Relaxed structures from a DFT study of NH adsorbed on Si-terminated PtSi(011) (axes b < a < c)

They can include metastable forms and reference structures, such as a clean host or a free molecule. Learned potentials proposed many of the starting structures, and made any amorphous part.

A slab (HNPt48Si48), relaxed in rev-vdW-DF2 with the first 48 atoms held:
98
Lattice="13.2958 0 0 -5.9615 11.8844 0 0 0 22.5" pbc="T T F"
Si 6.135 1.099 6
Si 12.101 1.52 6
Si 1.321 4.07 6
Si 7.286 4.491 6
Si -3.494 7.041 6
Si 2.472 7.462 6
Si 4.988 10.012 6
Si -2.342 10.433 6
Pt 3.877 0.831 6.859
Pt 8.06 2.352 6.859
Pt -0.938 3.802 6.859
Pt 3.245 5.323 6.859
Pt 7.544 6.773 6.859
Pt -1.569 8.294 6.859
Pt 2.729 9.744 6.859
Pt 6.912 11.265 6.859
Pt 10.164 0.376 7.21
Pt 1.167 1.826 7.21
Pt 5.35 3.347 7.21
Pt 9.648 4.797 7.21
Pt 0.535 6.318 7.21
Pt 4.834 7.768 7.21
Pt -4.279 9.289 7.21
Pt 0.019 10.739 7.21
Si 7.906 0.108 8.069
Si 10.422 2.658 8.069
Si 3.091 3.079 8.069
Si 5.607 5.629 8.069
Si -1.723 6.051 8.069
Si 0.793 8.601 8.069
Si 6.758 9.022 8.069
Si -4.021 11.572 8.069
Si 4.608 0.151 9.099
Si 7.124 2.701 9.099
Si -0.206 3.122 9.099
Si 2.31 5.672 9.099
Si 8.275 6.093 9.099
Si -2.505 8.643 9.099
Si 3.461 9.065 9.099
Si 5.977 11.615 9.099
Pt 0.567 0.984 9.958
Pt 4.866 2.433 9.958
Pt 9.049 3.955 9.958
Pt 0.051 5.405 9.958
Pt 4.234 6.926 9.958
Pt 8.533 8.376 9.958
Pt -0.58 9.897 9.958
Pt 3.719 11.347 9.958
Pt 11.186 1.984 10.25
Pt -2.671 6.416 10.229
Pt 6.943 0.467 10.266
Pt 2.143 3.442 10.266
Pt 6.369 4.937 10.254
Pt 1.545 7.906 10.264
Pt 5.806 9.373 10.26
Pt -3.267 10.882 10.265
Si 2.849 1.297 11.126
Si 8.913 1.701 11.065
Si 4.142 4.609 11.113
Si 6.514 7.227 11.114
Si -0.689 7.579 11.121
Si 1.693 10.197 11.12
Si 7.796 10.553 11.116
Si -2.019 4.277 11.157
Si -0.427 1.224 12.264
Si 5.529 1.623 12.284
Si 0.707 4.587 12.305
Si 3.224 7.142 12.293
Si 9.192 7.627 12.286
Si -1.576 10.141 12.288
Si 4.404 10.483 12.266
Si 8.154 4.169 12.449
Pt 10.498 0.94 12.863
Pt 1.557 2.404 13.045
Pt 5.751 3.938 13.025
Pt 10.048 5.5 12.96
Pt 0.899 6.897 13.049
Pt 5.208 8.338 13.049
Pt 7.82 1.904 13.148
Pt -3.905 9.914 13.059
Pt 0.406 11.305 13.068
Pt 3.595 0.425 13.21
Pt -1.237 3.401 13.18
Pt 3.026 4.845 13.186
Pt 7.243 6.365 13.193
Pt -1.774 7.893 13.206
Pt 2.433 9.324 13.24
Pt 6.688 10.807 13.193
Si -1.091 5.661 14.088
Si 2.659 11.623 14.055
Si 1.291 0.18 14.159
Si 3.837 2.714 14.166
Si 4.975 6.067 14.162
Si 7.484 8.651 14.157
Si 0.146 9.072 14.177
Si 9.758 1.981 14.94
N 9.148 0.411 15.571
H 8.91 0.141 16.526

A slab (HNPt48Si48), relaxed in rev-vdW-DF2 with the first 48 atoms held:
98
Lattice="13.2958 0 0 -5.9615 11.8844 0 0 0 22.5" pbc="T T F"
Si 6.135 1.099 6
Si 12.101 1.52 6
Si 1.321 4.07 6
Si 7.286 4.491 6
Si -3.494 7.041 6
Si 2.472 7.462 6
Si 4.988 10.012 6
Si -2.342 10.433 6
Pt 3.877 0.831 6.859
Pt 8.06 2.352 6.859
Pt -0.938 3.802 6.859
Pt 3.245 5.323 6.859
Pt 7.544 6.773 6.859
Pt -1.569 8.294 6.859
Pt 2.729 9.744 6.859
Pt 6.912 11.265 6.859
Pt 10.164 0.376 7.21
Pt 1.167 1.826 7.21
Pt 5.35 3.347 7.21
Pt 9.648 4.797 7.21
Pt 0.535 6.318 7.21
Pt 4.834 7.768 7.21
Pt -4.279 9.289 7.21
Pt 0.019 10.739 7.21
Si 7.906 0.108 8.069
Si 10.422 2.658 8.069
Si 3.091 3.079 8.069
Si 5.607 5.629 8.069
Si -1.723 6.051 8.069
Si 0.793 8.601 8.069
Si 6.758 9.022 8.069
Si -4.021 11.572 8.069
Si 4.608 0.151 9.099
Si 7.124 2.701 9.099
Si -0.206 3.122 9.099
Si 2.31 5.672 9.099
Si 8.275 6.093 9.099
Si -2.505 8.643 9.099
Si 3.461 9.065 9.099
Si 5.977 11.615 9.099
Pt 0.567 0.984 9.958
Pt 4.866 2.433 9.958
Pt 9.049 3.955 9.958
Pt 0.051 5.405 9.958
Pt 4.234 6.926 9.958
Pt 8.533 8.376 9.958
Pt -0.58 9.897 9.958
Pt 3.719 11.347 9.958
Pt 5.799 9.383 10.239
Pt 6.948 0.469 10.264
Pt 11.17 1.975 10.255
Pt 2.131 3.443 10.284
Pt 6.353 4.945 10.259
Pt -2.684 6.423 10.254
Pt 1.541 7.912 10.265
Pt -3.246 10.873 10.257
Si 2.857 1.305 11.105
Si 8.936 1.638 11.114
Si -1.976 4.283 11.117
Si 4.123 4.615 11.131
Si 6.532 7.262 11.139
Si -0.702 7.584 11.114
Si 1.692 10.215 11.118
Si 7.809 10.528 11.077
Si -0.45 1.253 12.269
Si 5.536 1.651 12.27
Si 8.047 4.17 12.279
Si 0.717 4.617 12.296
Si 3.199 7.174 12.29
Si -1.601 10.155 12.277
Si 4.354 10.534 12.282
Si 9.098 7.623 12.42
Pt 10.52 0.974 13.02
Pt 5.699 3.924 13.048
Pt 10.032 5.403 13.033
Pt 0.874 6.933 13.035
Pt 5.185 8.318 12.955
Pt -3.922 9.924 13.03
Pt 0.371 11.344 13.043
Pt 1.525 2.428 13.124
Pt 7.257 6.277 13.123
Pt 6.663 10.831 13.087
Pt 3.602 0.471 13.199
Pt 7.83 1.891 13.201
Pt -1.241 3.4 13.194
Pt 3.011 4.883 13.217
Pt -1.825 7.867 13.184
Pt 2.392 9.346 13.204
Si 1.326 0.18 14.058
Si 9.775 3.137 14.139
Si 5.02 6.15 14.059
Si 3.828 2.728 14.166
Si -1.032 5.711 14.158
Si 0.11 9.091 14.166
Si 2.656 11.623 14.153
Si 7.858 9.678 15.035
N -5.13 11.373 15.572
H -5.409 11.822 16.445

A slab (HNPt48Si48), relaxed in rev-vdW-DF2 with the first 48 atoms held:
98
Lattice="13.2958 0 0 -5.9615 11.8844 0 0 0 22.5" pbc="T T F"
Si 6.135 1.099 6
Si 12.101 1.52 6
Si 1.321 4.07 6
Si 7.286 4.491 6
Si -3.494 7.041 6
Si 2.472 7.462 6
Si 4.988 10.012 6
Si -2.342 10.433 6
Pt 3.877 0.831 6.859
Pt 8.06 2.352 6.859
Pt -0.938 3.802 6.859
Pt 3.245 5.323 6.859
Pt 7.544 6.773 6.859
Pt -1.569 8.294 6.859
Pt 2.729 9.744 6.859
Pt 6.912 11.265 6.859
Pt 10.164 0.376 7.21
Pt 1.167 1.826 7.21
Pt 5.35 3.347 7.21
Pt 9.648 4.797 7.21
Pt 0.535 6.318 7.21
Pt 4.834 7.768 7.21
Pt -4.279 9.289 7.21
Pt 0.019 10.739 7.21
Si 7.906 0.108 8.069
Si 10.422 2.658 8.069
Si 3.091 3.079 8.069
Si 5.607 5.629 8.069
Si -1.723 6.051 8.069
Si 0.793 8.601 8.069
Si 6.758 9.022 8.069
Si -4.021 11.572 8.069
Si 4.608 0.151 9.099
Si 7.124 2.701 9.099
Si -0.206 3.122 9.099
Si 2.31 5.672 9.099
Si 8.275 6.093 9.099
Si -2.505 8.643 9.099
Si 3.461 9.065 9.099
Si 5.977 11.615 9.099
Pt 0.567 0.984 9.958
Pt 4.866 2.433 9.958
Pt 9.049 3.955 9.958
Pt 0.051 5.405 9.958
Pt 4.234 6.926 9.958
Pt 8.533 8.376 9.958
Pt -0.58 9.897 9.958
Pt 3.719 11.347 9.958
Pt 11.158 1.954 10.235
Pt 6.951 0.473 10.259
Pt 2.142 3.446 10.259
Pt 6.362 4.939 10.263
Pt -2.667 6.413 10.272
Pt 1.545 7.911 10.266
Pt 5.805 9.388 10.265
Pt -3.269 10.88 10.266
Si 2.852 1.299 11.115
Si 8.936 1.64 11.127
Si -1.946 4.248 11.128
Si 4.129 4.613 11.121
Si 6.51 7.244 11.114
Si -0.686 7.589 11.13
Si 1.699 10.217 11.12
Si 7.797 10.553 11.121
Si -0.432 1.23 12.3
Si 5.544 1.656 12.293
Si 8.044 4.208 12.287
Si 0.727 4.611 12.276
Si 3.22 7.17 12.291
Si 9.211 7.591 12.275
Si -1.568 10.152 12.28
Si 4.391 10.558 12.284
Pt 10.534 0.978 13.043
Pt 1.58 2.42 13.017
Pt 5.718 3.967 13.044
Pt 10.038 5.41 13.03
Pt 5.211 8.37 13.041
Pt 0.412 11.357 13.048
Pt 0.88 6.912 13.076
Pt -3.894 9.888 13.05
Pt 3.595 0.425 13.196
Pt 7.843 1.918 13.212
Pt -1.198 3.379 13.21
Pt 3.021 4.883 13.205
Pt 7.249 6.383 13.191
Pt -1.779 7.89 13.237
Pt 2.432 9.337 13.198
Pt 6.693 10.812 13.2
Si 1.305 0.172 14.135
Si 9.807 3.176 14.118
Si 3.82 2.724 14.17
Si -1.062 5.75 14.167
Si 4.964 6.124 14.157
Si 7.49 8.663 14.161
Si 0.159 9.12 14.155
Si 2.669 11.632 14.164
N -0.902 4.606 15.374
H 0.012 4.433 15.808
